Relaxed structures from a DFT study of the reaction N-Hf(NMe2)3* + N2H4 → N-Hf(NMe2)2(NHNH2)* + HNMe2 (co-reactant's ligand exchange; following N-H* + Hf(NMe2)4 → N-Hf(NMe2)3* + HNMe2; the grafted Hf is bonded to one NH and one NH2 of the surface) on β-Si3N4(0001) with 6.0 NH2 and 6.0 NH per nm²

They can include metastable forms and reference structures, such as a clean host or a free molecule. Learned potentials proposed many of the starting structures, and made any amorphous part.

A slab (C4H59HfN73Si45), relaxed in r2SCAN+rVV10 with the first 60 atoms held:
182
Lattice="13.1581 0 0 -6.5791 11.3953 0 0 0 27.5" pbc="T T F"
H 10.907 0.976 6
H 6.859 1.361 6
H 1.971 1.461 6
H 4.328 4.775 6
H 0.28 5.159 6
H 8.55 5.26 6
H -2.251 8.573 6
H 6.859 8.958 6
H 1.971 9.058 6
H 4.546 1.866 6.36
H -0.657 2.727 6.36
H 9.269 3.005 6.359
H -2.033 5.664 6.36
H 5.922 6.525 6.36
H 2.689 6.803 6.359
H 4.546 9.463 6.36
H -0.657 10.323 6.36
H -3.89 10.602 6.359
N 8.772 0 7.197
Si 10.487 0.212 7.197
Si 7.731 1.379 7.197
Si 1.52 2.207 7.197
N -0.203 2.392 7.197
N 4.609 2.426 7.197
N 8.752 2.779 7.197
N 2.193 3.798 7.197
Si 3.908 4.011 7.197
Si 1.152 5.177 7.197
Si 8.099 6.006 7.197
N -1.97 6.225 7.197
N 6.376 6.191 7.197
N 2.173 6.577 7.197
N -4.386 7.597 7.197
Si -2.672 7.809 7.197
Si 7.731 8.975 7.197
Si 1.52 9.804 7.197
N -0.203 9.989 7.197
N 4.609 10.023 7.197
N -4.406 10.375 7.197
N 4.386 0 8.649
N 10.985 1.02 8.649
N 1.97 1.372 8.649
N 6.783 1.406 8.649
Si 5.059 1.591 8.649
Si -1.152 2.42 8.649
Si 9.251 3.586 8.649
N -2.193 3.799 8.649
N 4.406 4.818 8.649
N 0.203 5.205 8.649
N 8.549 5.171 8.649
Si -1.52 5.389 8.649
Si 5.427 6.218 8.649
Si 2.672 7.384 8.649
N 4.386 7.597 8.649
N -2.173 8.617 8.649
N 1.97 8.969 8.649
N 6.782 9.003 8.649
Si 5.059 9.188 8.649
Si -1.152 10.017 8.649
Si -3.908 11.183 8.649
Si 10.49 0.196 10.097
Si 7.74 1.389 10.099
Si 1.508 2.212 10.095
N -0.216 2.39 10.088
N 4.616 2.413 10.098
N 8.757 2.795 10.094
N 2.194 3.8 10.136
Si 3.915 4.001 10.103
Si 1.158 5.191 10.107
Si 8.085 6.009 10.101
N -1.957 6.213 10.097
N 6.359 6.19 10.094
N 2.182 6.591 10.096
N -4.386 7.599 10.127
Si -2.664 7.797 10.103
Si 7.738 8.988 10.104
Si 1.505 9.804 10.101
N -0.219 9.988 10.095
N 4.619 10.008 10.095
N -4.398 10.392 10.099
N 2.192 11.394 10.124
N 10.982 1.004 11.546
Si -1.179 2.409 11.534
N 1.963 1.383 11.553
N 6.797 1.411 11.552
Si 5.078 1.584 11.556
Si 9.244 3.61 11.553
N -2.195 3.804 11.644
N 4.406 4.804 11.557
N 0.221 5.21 11.561
N 8.534 5.183 11.556
Si -1.496 5.39 11.563
Si 5.417 6.21 11.558
Si 2.665 7.399 11.56
N -2.172 8.603 11.557
N 1.954 8.974 11.554
N 6.8 9.022 11.56
Si 5.078 9.185 11.559
Si -1.162 10.003 11.557
Si -3.91 11.198 11.562
N 4.388 -0.001 11.654
N 4.386 7.598 11.653
N -0.174 2.405 12.909
N 4.572 2.462 12.932
N 8.749 2.731 12.932
N 6.431 6.232 12.933
N -1.997 6.261 12.944
N 2.161 6.531 12.943
N -0.153 10.012 12.936
N 4.575 10.057 12.94
Si 10.485 0.231 13.017
Si 7.737 1.358 13.004
Si 1.514 2.223 12.988
Si 3.913 4.038 13.032
Si 8.126 6.02 13.019
Si -2.672 7.829 13.026
Si 7.726 8.974 13.029
Si 1.541 9.804 13.019
N -4.421 10.356 12.959
Si 1.125 5.175 13.053
N 2.201 3.795 13.211
N -4.38 7.612 13.183
N 2.199 11.391 13.169
H 9.508 2.68 13.612
H -0.549 3.053 13.599
H 2.907 6.497 13.637
H 6.093 6.916 13.609
H 4.162 9.428 13.628
H -0.513 10.656 13.638
H 4.428 1.873 13.745
H -2.368 5.633 13.655
H -3.68 10.324 13.659
N 10.873 1.136 14.426
N 6.749 1.31 14.429
N 4.357 4.938 14.423
N 8.686 5.187 14.426
N -2.24 8.735 14.436
N 6.726 8.892 14.436
N 2.101 8.979 14.429
N 0.288 4.992 14.521
H 5.322 5.215 14.526
N 1.755 1.557 14.588
H 6.206 2.145 14.595
H 8.383 4.233 14.558
H 1.775 8.036 14.579
H -1.254 8.885 14.597
H 6.056 9.632 14.586
H 1.295 0.662 14.723
H 11.809 1.413 14.686
H -0.405 5.686 14.77
H 2.72 1.489 14.938
H 10.338 0.875 15.242
H 7.265 1.055 15.261
H 3.929 4.62 15.291
H 8.63 5.717 15.284
H -2.694 8.407 15.278
H 7.213 8.653 15.288
H 2.064 9.52 15.282
Hf 1.106 3.597 15.88
H 4.922 2.706 15.989
N 4.043 2.223 16.157
H 1.861 6.486 16.234
H -1.752 4.056 16.543
N 3.054 3.165 16.598
N -0.396 2.458 16.681
H 10.643 2.478 16.746
H 4.223 1.534 16.885
H 12.141 0.449 16.964
C -1.649 3.089 17.041
H 0.729 0.734 17.08
C -0.249 1.164 17.306
C 1.742 6.23 17.289
H 3.373 3.649 17.433
N 1.089 4.948 17.433
H 2.747 6.241 17.748
H 1.166 7.036 17.772
H -1.724 3.26 18.127
H -0.338 1.226 18.403
C 0.954 4.598 18.825
H 0.473 3.625 18.933
H 1.933 4.544 19.336
H 0.356 5.341 19.377

A slab (C4H59HfN73Si45), relaxed in r2SCAN+rVV10 with the first 60 atoms held:
182
Lattice="13.1581 0 0 -6.5791 11.3953 0 0 0 27.5" pbc="T T F"
H 10.907 0.976 6
H 6.859 1.361 6
H 1.971 1.461 6
H 4.328 4.775 6
H 0.28 5.159 6
H 8.55 5.26 6
H -2.251 8.573 6
H 6.859 8.958 6
H 1.971 9.058 6
H 4.546 1.866 6.36
H -0.657 2.727 6.36
H 9.269 3.005 6.359
H -2.033 5.664 6.36
H 5.922 6.525 6.36
H 2.689 6.803 6.359
H 4.546 9.463 6.36
H -0.657 10.323 6.36
H -3.89 10.602 6.359
N 8.772 0 7.197
Si 10.487 0.212 7.197
Si 7.731 1.379 7.197
Si 1.52 2.207 7.197
N -0.203 2.392 7.197
N 4.609 2.426 7.197
N 8.752 2.779 7.197
N 2.193 3.798 7.197
Si 3.908 4.011 7.197
Si 1.152 5.177 7.197
Si 8.099 6.006 7.197
N -1.97 6.225 7.197
N 6.376 6.191 7.197
N 2.173 6.577 7.197
N -4.386 7.597 7.197
Si -2.672 7.809 7.197
Si 7.731 8.975 7.197
Si 1.52 9.804 7.197
N -0.203 9.989 7.197
N 4.609 10.023 7.197
N -4.406 10.375 7.197
N 4.386 0 8.649
N 10.985 1.02 8.649
N 1.97 1.372 8.649
N 6.783 1.406 8.649
Si 5.059 1.591 8.649
Si -1.152 2.42 8.649
Si 9.251 3.586 8.649
N -2.193 3.799 8.649
N 4.406 4.818 8.649
N 0.203 5.205 8.649
N 8.549 5.171 8.649
Si -1.52 5.389 8.649
Si 5.427 6.218 8.649
Si 2.672 7.384 8.649
N 4.386 7.597 8.649
N -2.173 8.617 8.649
N 1.97 8.969 8.649
N 6.782 9.003 8.649
Si 5.059 9.188 8.649
Si -1.152 10.017 8.649
Si -3.908 11.183 8.649
Si 10.491 0.198 10.099
Si 7.741 1.389 10.1
Si 1.507 2.213 10.092
N -0.218 2.39 10.09
N 4.615 2.414 10.098
N 8.757 2.795 10.095
N 2.194 3.8 10.137
Si 3.915 4.003 10.105
Si 1.158 5.191 10.109
Si 8.085 6.009 10.101
N -1.955 6.213 10.1
N 6.359 6.19 10.093
N 2.18 6.592 10.096
N -4.386 7.598 10.129
Si -2.663 7.796 10.104
Si 7.738 8.987 10.103
Si 1.507 9.803 10.102
N -0.218 9.988 10.094
N 4.619 10.01 10.094
N -4.396 10.389 10.096
N 2.192 11.394 10.124
N 10.979 1.006 11.548
N 1.965 1.378 11.543
Si -1.178 2.411 11.539
N 6.797 1.408 11.554
Si 5.08 1.584 11.552
Si 9.244 3.61 11.554
N -2.196 3.804 11.647
N 4.405 4.804 11.559
N 0.225 5.204 11.566
N 8.536 5.183 11.555
Si -1.492 5.389 11.566
Si 5.415 6.211 11.556
Si 2.663 7.399 11.561
N -2.17 8.603 11.557
N 1.953 8.975 11.557
N 6.799 9.026 11.559
Si 5.077 9.188 11.559
Si -1.159 10.001 11.555
Si -3.905 11.195 11.555
N 4.385 7.601 11.652
N -2.188 11.394 11.652
N -0.17 2.408 12.91
N 4.577 2.464 12.929
N 8.743 2.736 12.935
N 6.44 6.25 12.923
N -1.986 6.263 12.949
N 2.161 6.526 12.94
N -0.154 10.01 12.938
N 4.569 10.061 12.938
N -4.407 10.345 12.949
Si 10.48 0.237 13.021
Si 7.731 1.364 13.012
Si 1.516 2.215 12.976
Si 3.916 4.04 13.042
Si 8.132 6.022 13.018
Si -2.666 7.827 13.027
Si 7.73 8.972 13.023
Si 1.542 9.803 13.023
Si 1.126 5.169 13.064
N 8.77 0 13.176
N 2.206 3.782 13.226
N -4.373 7.613 13.183
H 9.504 2.683 13.614
H -0.528 3.049 13.617
H 2.905 6.503 13.638
H 6.107 6.943 13.593
H 4.157 9.429 13.624
H -3.655 10.29 13.635
H -0.531 10.631 13.649
H -2.34 5.637 13.67
H 4.585 1.882 13.756
N 10.866 1.143 14.425
N 4.394 4.967 14.398
N 8.686 5.191 14.426
H 5.357 5.27 14.421
N -2.235 8.736 14.44
N 6.73 8.899 14.429
N 2.104 8.985 14.432
N 6.743 1.352 14.452
N 1.739 1.462 14.549
N 0.328 4.976 14.543
H 1.195 0.606 14.613
H 8.392 4.235 14.562
H 1.78 8.047 14.616
H -1.245 8.859 14.605
H 6.05 9.63 14.577
H 11.789 1.458 14.694
H 6.358 2.255 14.702
H 2.697 1.231 14.785
H -0.349 5.669 14.832
H 10.313 0.916 15.238
H 7.248 0.981 15.248
H 4.057 4.692 15.315
H 8.633 5.72 15.285
H -2.688 8.392 15.276
H 7.202 8.646 15.286
H 2.149 9.538 15.276
Hf 1.274 3.606 15.878
H 4.165 2.714 15.996
H 2.267 6.341 16.189
N 3.318 3.161 16.327
H -1.583 4.271 16.309
H 10.663 2.776 16.523
N -0.386 2.56 16.554
C -1.589 3.318 16.839
H 0.453 0.683 16.973
H 11.844 0.718 17.028
H 2.795 1.366 17.216
C 2.024 6.177 17.244
C -0.404 1.3 17.253
N 2.664 2.366 17.333
N 1.228 4.986 17.409
H 1.496 7.078 17.603
H 2.982 6.122 17.791
H -1.7 3.533 17.914
H 2.934 2.636 18.272
H -0.379 1.425 18.35
C 0.923 4.744 18.792
H 0.369 3.81 18.905
H 0.316 5.552 19.231
H 1.835 4.672 19.415

A slab (C4H59HfN73Si45), relaxed in r2SCAN+rVV10 with the first 60 atoms held:
182
Lattice="13.1581 0 0 -6.5791 11.3953 0 0 0 27.5" pbc="T T F"
H 10.907 0.976 6
H 6.859 1.361 6
H 1.971 1.461 6
H 4.328 4.775 6
H 0.28 5.159 6
H 8.55 5.26 6
H -2.251 8.573 6
H 6.859 8.958 6
H 1.971 9.058 6
H 4.546 1.866 6.36
H -0.657 2.727 6.36
H 9.269 3.005 6.359
H -2.033 5.664 6.36
H 5.922 6.525 6.36
H 2.689 6.803 6.359
H 4.546 9.463 6.36
H -0.657 10.323 6.36
H -3.89 10.602 6.359
N 8.772 0 7.197
Si 10.487 0.212 7.197
Si 7.731 1.379 7.197
Si 1.52 2.207 7.197
N -0.203 2.392 7.197
N 4.609 2.426 7.197
N 8.752 2.779 7.197
N 2.193 3.798 7.197
Si 3.908 4.011 7.197
Si 1.152 5.177 7.197
Si 8.099 6.006 7.197
N -1.97 6.225 7.197
N 6.376 6.191 7.197
N 2.173 6.577 7.197
N -4.386 7.597 7.197
Si -2.672 7.809 7.197
Si 7.731 8.975 7.197
Si 1.52 9.804 7.197
N -0.203 9.989 7.197
N 4.609 10.023 7.197
N -4.406 10.375 7.197
N 4.386 0 8.649
N 10.985 1.02 8.649
N 1.97 1.372 8.649
N 6.783 1.406 8.649
Si 5.059 1.591 8.649
Si -1.152 2.42 8.649
Si 9.251 3.586 8.649
N -2.193 3.799 8.649
N 4.406 4.818 8.649
N 0.203 5.205 8.649
N 8.549 5.171 8.649
Si -1.52 5.389 8.649
Si 5.427 6.218 8.649
Si 2.672 7.384 8.649
N 4.386 7.597 8.649
N -2.173 8.617 8.649
N 1.97 8.969 8.649
N 6.782 9.003 8.649
Si 5.059 9.188 8.649
Si -1.152 10.017 8.649
Si -3.908 11.183 8.649
N 8.771 -0.001 10.126
Si 10.49 0.199 10.099
Si 7.739 1.39 10.102
Si 1.508 2.214 10.087
N -0.217 2.39 10.089
N 4.614 2.414 10.099
N 8.757 2.795 10.096
N 2.194 3.801 10.139
Si 3.915 4.005 10.107
Si 1.158 5.194 10.108
Si 8.085 6.008 10.101
N -1.957 6.211 10.099
N 6.359 6.189 10.093
N 2.181 6.594 10.098
N -4.386 7.598 10.13
Si -2.664 7.795 10.103
Si 7.738 8.987 10.102
Si 1.509 9.804 10.102
N -0.216 9.986 10.093
N 4.618 10.011 10.094
N -4.396 10.387 10.094
N 10.979 1.007 11.55
N 1.972 1.377 11.532
Si -1.174 2.407 11.54
N 6.796 1.411 11.558
Si 5.076 1.579 11.551
Si 9.246 3.61 11.556
N 4.402 4.808 11.564
N 0.224 5.21 11.564
N 8.537 5.184 11.556
Si -1.494 5.388 11.566
Si 5.415 6.214 11.555
Si 2.666 7.401 11.563
N -2.166 8.598 11.557
N 1.953 8.976 11.558
N 6.8 9.03 11.56
Si 5.078 9.192 11.56
Si -1.157 9.998 11.553
Si -3.901 11.192 11.551
N -2.185 11.386 11.642
N -2.192 3.801 11.65
N 4.386 7.604 11.652
N -0.158 2.398 12.91
N 4.554 2.445 12.926
N 8.742 2.742 12.938
N 6.44 6.26 12.921
N 2.17 6.526 12.946
N -0.152 10.013 12.936
N 4.569 10.065 12.94
N -4.404 10.35 12.949
Si 10.48 0.241 13.025
Si 7.729 1.371 13.018
Si 1.532 2.216 12.959
Si 3.924 4.032 13.047
Si 8.131 6.025 13.017
N -1.993 6.257 12.95
Si -2.666 7.826 13.027
Si 7.731 8.977 13.024
Si 1.544 9.809 13.023
Si 1.126 5.176 13.059
N 8.769 0.005 13.179
N 2.205 3.789 13.226
N -4.373 7.616 13.182
H 9.498 2.695 13.621
H -0.516 3.052 13.605
H 2.912 6.49 13.645
H 6.112 6.96 13.588
H 4.16 9.434 13.628
H -3.652 10.293 13.634
H -2.374 5.63 13.657
H -0.542 10.619 13.651
H 4.725 1.925 13.777
N 10.869 1.149 14.431
N 4.428 4.923 14.415
N 8.683 5.196 14.428
H 5.375 5.272 14.357
N -2.228 8.733 14.438
N 6.732 8.904 14.43
N 2.108 8.986 14.428
N 6.745 1.368 14.461
N 1.8 1.484 14.536
N 0.306 4.973 14.527
H 8.371 4.246 14.566
H 1.818 8.032 14.58
H -1.239 8.846 14.61
H 6.056 9.638 14.58
H 1.231 0.651 14.658
H 2.759 1.203 14.709
H 11.799 1.438 14.703
H 6.419 2.276 14.773
H -0.421 5.63 14.777
H 7.208 0.913 15.238
H 10.314 0.922 15.242
H 4.281 4.485 15.32
H 8.606 5.73 15.283
H -2.693 8.407 15.276
H 7.204 8.651 15.286
H 2.113 9.517 15.286
Hf 1.278 3.582 15.82
H 3.71 2.221 16.162
H 1.137 6.744 16.238
N 3.164 2.985 16.546
N -0.237 2.414 16.591
H -1.55 4.055 16.55
H 10.812 2.498 16.786
H 12.237 0.432 16.916
H 0.842 0.646 16.935
C -1.445 3.081 17.034
C -0.105 1.115 17.209
N 4.132 3.807 17.257
N 1.264 4.977 17.347
C 1.165 6.415 17.277
H 3.616 4.653 17.488
H 0.252 6.783 17.777
H 2.015 6.916 17.772
H -1.452 3.24 18.123
H 4.313 3.362 18.156
H -0.129 1.181 18.31
C 1.264 4.536 18.726
H 1.359 3.448 18.784
H 0.337 4.827 19.244
H 2.095 4.974 19.304

A slab (C4H59HfN73Si45), relaxed in r2SCAN+rVV10 with the first 60 atoms held:
182
Lattice="13.1581 0 0 -6.5791 11.3953 0 0 0 27.5" pbc="T T F"
H 10.907 0.976 6
H 6.859 1.361 6
H 1.971 1.461 6
H 4.328 4.775 6
H 0.28 5.159 6
H 8.55 5.26 6
H -2.251 8.573 6
H 6.859 8.958 6
H 1.971 9.058 6
H 4.546 1.866 6.36
H -0.657 2.727 6.36
H 9.268 3.005 6.359
H -2.033 5.664 6.36
H 5.922 6.525 6.36
H 2.69 6.803 6.359
H 4.546 9.463 6.36
H -0.657 10.323 6.36
H -3.89 10.602 6.359
N 8.772 0 7.197
Si 10.487 0.212 7.197
Si 7.731 1.378 7.197
Si 1.52 2.207 7.197
N -0.203 2.392 7.197
N 4.609 2.426 7.197
N 8.752 2.779 7.197
N 2.193 3.798 7.197
Si 3.908 4.011 7.197
Si 1.152 5.177 7.197
Si 8.099 6.006 7.197
N -1.97 6.225 7.197
N 6.376 6.19 7.197
N 2.173 6.577 7.197
N -4.386 7.597 7.197
Si -2.672 7.809 7.197
Si 7.731 8.975 7.197
Si 1.52 9.804 7.197
N -0.203 9.989 7.197
N 4.609 10.023 7.197
N -4.406 10.375 7.197
N 4.386 0 8.649
N 10.985 1.02 8.649
N 1.97 1.372 8.649
N 6.782 1.406 8.649
Si 5.059 1.591 8.649
Si -1.152 2.42 8.649
Si 9.251 3.586 8.649
N -2.193 3.798 8.649
N 4.406 4.818 8.649
N 0.203 5.205 8.649
N 8.549 5.171 8.649
Si -1.52 5.39 8.649
Si 5.427 6.218 8.649
Si 2.672 7.384 8.649
N 4.386 7.597 8.649
N -2.173 8.617 8.649
N 1.97 8.969 8.649
N 6.782 9.003 8.649
Si 5.059 9.188 8.649
Si -1.152 10.017 8.649
Si -3.908 11.183 8.649
Si 10.49 0.196 10.098
Si 7.739 1.389 10.099
Si 1.508 2.212 10.096
N -0.216 2.39 10.089
N 4.616 2.413 10.099
N 8.757 2.795 10.094
N 2.194 3.8 10.136
Si 3.915 4.001 10.104
Si 1.158 5.191 10.107
Si 8.085 6.009 10.101
N -1.958 6.213 10.098
N 6.359 6.19 10.095
N 2.182 6.591 10.096
N -4.386 7.599 10.128
Si -2.664 7.797 10.104
Si 7.738 8.988 10.104
Si 1.505 9.804 10.102
N -0.22 9.988 10.095
N 4.618 10.008 10.095
N -4.399 10.392 10.1
N 2.191 11.394 10.124
N 10.982 1.004 11.546
Si -1.179 2.408 11.534
N 1.962 1.383 11.554
N 6.796 1.411 11.552
Si 5.078 1.584 11.556
Si 9.244 3.61 11.554
N -2.196 3.803 11.644
N 4.406 4.805 11.557
N 0.221 5.21 11.561
N 8.534 5.183 11.556
Si -1.496 5.39 11.563
Si 5.417 6.21 11.558
Si 2.665 7.399 11.561
N -2.172 8.603 11.557
N 1.954 8.974 11.555
N 6.799 9.022 11.561
Si 5.078 9.185 11.559
Si -1.162 10.003 11.557
Si -3.91 11.198 11.562
N 4.387 -0.001 11.655
N 4.385 7.599 11.653
N -0.174 2.405 12.909
N 4.572 2.463 12.933
N 8.749 2.732 12.933
N 6.431 6.232 12.934
N -1.998 6.26 12.945
N 2.16 6.531 12.944
N -0.154 10.012 12.937
N 4.575 10.057 12.94
Si 10.485 0.231 13.017
Si 7.737 1.358 13.005
Si 1.515 2.224 12.989
Si 3.913 4.038 13.032
Si 8.126 6.02 13.019
Si -2.672 7.829 13.027
Si 7.726 8.974 13.029
Si 1.541 9.804 13.019
N -4.421 10.356 12.959
Si 1.124 5.175 13.054
N 2.201 3.796 13.212
N -4.38 7.612 13.184
N 2.199 11.392 13.169
H 9.508 2.68 13.612
H -0.548 3.055 13.597
H 2.907 6.498 13.638
H 6.093 6.917 13.61
H 4.16 9.427 13.627
H -0.513 10.657 13.638
H 4.428 1.872 13.745
H -2.374 5.632 13.653
H -3.68 10.323 13.659
N 10.872 1.137 14.426
N 6.749 1.311 14.43
N 4.356 4.939 14.423
N 8.686 5.187 14.426
N -2.239 8.733 14.437
N 6.726 8.892 14.436
N 2.102 8.981 14.429
N 0.286 4.993 14.52
H 5.32 5.217 14.529
N 1.755 1.559 14.59
H 6.209 2.148 14.598
H 8.383 4.233 14.558
H 1.777 8.037 14.582
H -1.252 8.883 14.596
H 6.055 9.632 14.585
H 1.297 0.663 14.724
H 11.808 1.414 14.687
H -0.415 5.682 14.761
H 2.719 1.494 14.943
H 10.337 0.876 15.241
H 7.265 1.053 15.261
H 3.923 4.627 15.29
H 8.63 5.717 15.284
H -2.69 8.4 15.279
H 7.214 8.656 15.289
H 2.072 9.522 15.282
Hf 1.1 3.597 15.881
H 4.914 2.721 15.977
N 4.04 2.233 16.161
H 1.821 6.498 16.239
H -1.756 4.054 16.535
N 3.048 3.173 16.599
N -0.401 2.456 16.683
H 10.638 2.477 16.75
H 4.233 1.556 16.896
H 12.133 0.448 16.958
C -1.653 3.09 17.04
H 0.721 0.73 17.081
C -0.258 1.161 17.304
C 1.722 6.232 17.294
H 3.367 3.665 17.429
N 1.077 4.946 17.436
H 2.735 6.245 17.737
H 1.149 7.03 17.794
H -1.727 3.27 18.125
H -0.35 1.22 18.401
C 0.957 4.587 18.827
H 0.475 3.614 18.934
H 1.941 4.527 19.328
H 0.366 5.328 19.39

A slab (C4H59HfN73Si45), relaxed in r2SCAN+rVV10 with the first 60 atoms held:
182
Lattice="13.1581 0 0 -6.5791 11.3953 0 0 0 27.5" pbc="T T F"
H 10.907 0.976 6
H 6.859 1.361 6
H 1.971 1.461 6
H 4.328 4.775 6
H 0.28 5.159 6
H 8.55 5.26 6
H -2.251 8.573 6
H 6.859 8.958 6
H 1.971 9.058 6
H 4.546 1.866 6.36
H -0.657 2.727 6.36
H 9.269 3.005 6.359
H -2.033 5.664 6.36
H 5.922 6.525 6.36
H 2.689 6.803 6.359
H 4.546 9.463 6.36
H -0.657 10.323 6.36
H -3.89 10.602 6.359
N 8.772 0 7.197
Si 10.487 0.212 7.197
Si 7.731 1.379 7.197
Si 1.52 2.207 7.197
N -0.203 2.392 7.197
N 4.609 2.426 7.197
N 8.752 2.779 7.197
N 2.193 3.798 7.197
Si 3.908 4.011 7.197
Si 1.152 5.177 7.197
Si 8.099 6.006 7.197
N -1.97 6.225 7.197
N 6.376 6.191 7.197
N 2.173 6.577 7.197
N -4.386 7.597 7.197
Si -2.672 7.809 7.197
Si 7.731 8.975 7.197
Si 1.52 9.804 7.197
N -0.203 9.989 7.197
N 4.609 10.023 7.197
N -4.406 10.375 7.197
N 4.386 0 8.649
N 10.985 1.02 8.649
N 1.97 1.372 8.649
N 6.783 1.406 8.649
Si 5.059 1.591 8.649
Si -1.152 2.42 8.649
Si 9.251 3.586 8.649
N -2.193 3.799 8.649
N 4.406 4.818 8.649
N 0.203 5.205 8.649
N 8.549 5.171 8.649
Si -1.52 5.389 8.649
Si 5.427 6.218 8.649
Si 2.672 7.384 8.649
N 4.386 7.597 8.649
N -2.173 8.617 8.649
N 1.97 8.969 8.649
N 6.782 9.003 8.649
Si 5.059 9.188 8.649
Si -1.152 10.017 8.649
Si -3.908 11.183 8.649
Si 10.491 0.196 10.098
Si 7.74 1.389 10.099
Si 1.508 2.212 10.096
N -0.217 2.389 10.088
N 4.617 2.412 10.099
N 8.756 2.795 10.094
N 2.195 3.799 10.138
Si 3.916 4 10.104
Si 1.16 5.191 10.103
Si 8.084 6.009 10.101
N -1.959 6.214 10.095
N 6.359 6.19 10.095
N 2.183 6.591 10.096
N -4.387 7.599 10.128
Si -2.665 7.798 10.103
Si 7.738 8.989 10.104
Si 1.506 9.803 10.103
N -0.219 9.987 10.095
N 4.618 10.008 10.095
N -4.4 10.393 10.1
N 2.192 11.393 10.126
N 10.983 1.003 11.548
Si -1.18 2.411 11.533
N 1.962 1.384 11.555
N 6.798 1.41 11.554
Si 5.078 1.579 11.555
Si 9.245 3.611 11.551
N -2.197 3.805 11.638
N 4.41 4.801 11.56
N 0.221 5.21 11.55
N 8.531 5.183 11.556
Si -1.496 5.39 11.559
Si 5.417 6.209 11.559
Si 2.664 7.398 11.563
N -2.173 8.603 11.557
N 1.953 8.973 11.558
N 6.799 9.022 11.561
Si 5.078 9.183 11.558
Si -1.161 10.001 11.557
Si -3.911 11.199 11.563
N 4.385 7.596 11.654
N -2.192 11.391 11.652
N -0.179 2.417 12.906
N 4.563 2.448 12.933
N 8.757 2.729 12.93
N 6.43 6.234 12.935
N -2.001 6.261 12.939
N 2.156 6.527 12.944
N -0.154 10.014 12.938
N 4.572 10.052 12.939
Si 10.487 0.229 13.019
Si 7.742 1.358 13.005
Si 1.506 2.225 12.99
Si 3.919 4.028 13.033
Si 1.117 5.172 13.044
Si 8.126 6.022 13.019
Si -2.673 7.829 13.027
Si 7.725 8.976 13.029
Si 1.541 9.8 13.025
N -4.423 10.358 12.96
N 2.205 3.798 13.223
N -4.381 7.613 13.184
N 2.201 11.389 13.178
H 9.515 2.681 13.611
H -0.526 3.092 13.588
H 6.094 6.922 13.609
H 4.158 9.422 13.625
H -0.519 10.65 13.643
H 4.43 1.854 13.745
H -2.366 5.631 13.651
H 2.888 6.502 13.654
H -3.69 10.337 13.667
N 10.893 1.13 14.429
N 6.755 1.339 14.433
N 4.384 4.901 14.436
N 8.685 5.187 14.426
N -2.234 8.727 14.44
N 6.724 8.891 14.435
N 2.098 8.977 14.436
N 0.248 4.957 14.48
H 5.351 5.187 14.497
H 11.834 1.426 14.643
N 1.729 1.583 14.597
H 6.241 2.197 14.58
H 8.383 4.232 14.554
H 1.779 8.034 14.606
H -1.247 8.87 14.599
H 6.051 9.628 14.585
H -0.418 5.677 14.728
H 1.189 0.743 14.776
H 2.689 1.425 14.937
H 10.398 0.853 15.264
H 7.284 1.104 15.263
H 4.052 4.481 15.302
H 8.616 5.715 15.285
H -2.685 8.393 15.281
H 7.21 8.651 15.288
H 2.091 9.527 15.284
Hf 1.281 3.701 15.86
H 4.957 2.216 16.114
H -1.839 4.134 16.134
N 4.001 1.882 16.195
N 3.129 2.937 16.616
H 10.721 2.572 16.68
N -0.337 2.788 16.725
H 4.018 1.135 16.887
C -1.668 3.337 16.862
H 0.56 7.057 16.99
N 1.701 5.273 17.134
H 3.013 6.93 17.073
H 12.299 0.802 17.245
H -0.385 5.579 17.217
H 3.795 5.368 17.301
H 0.85 1.225 17.471
C -0.17 1.609 17.549
H 3.473 3.356 17.475
C 0.55 6.072 17.494
C 2.904 5.943 17.556
H -1.849 3.739 17.872
H -0.366 1.815 18.613
H 2.914 6.12 18.644
H 0.506 6.261 18.578
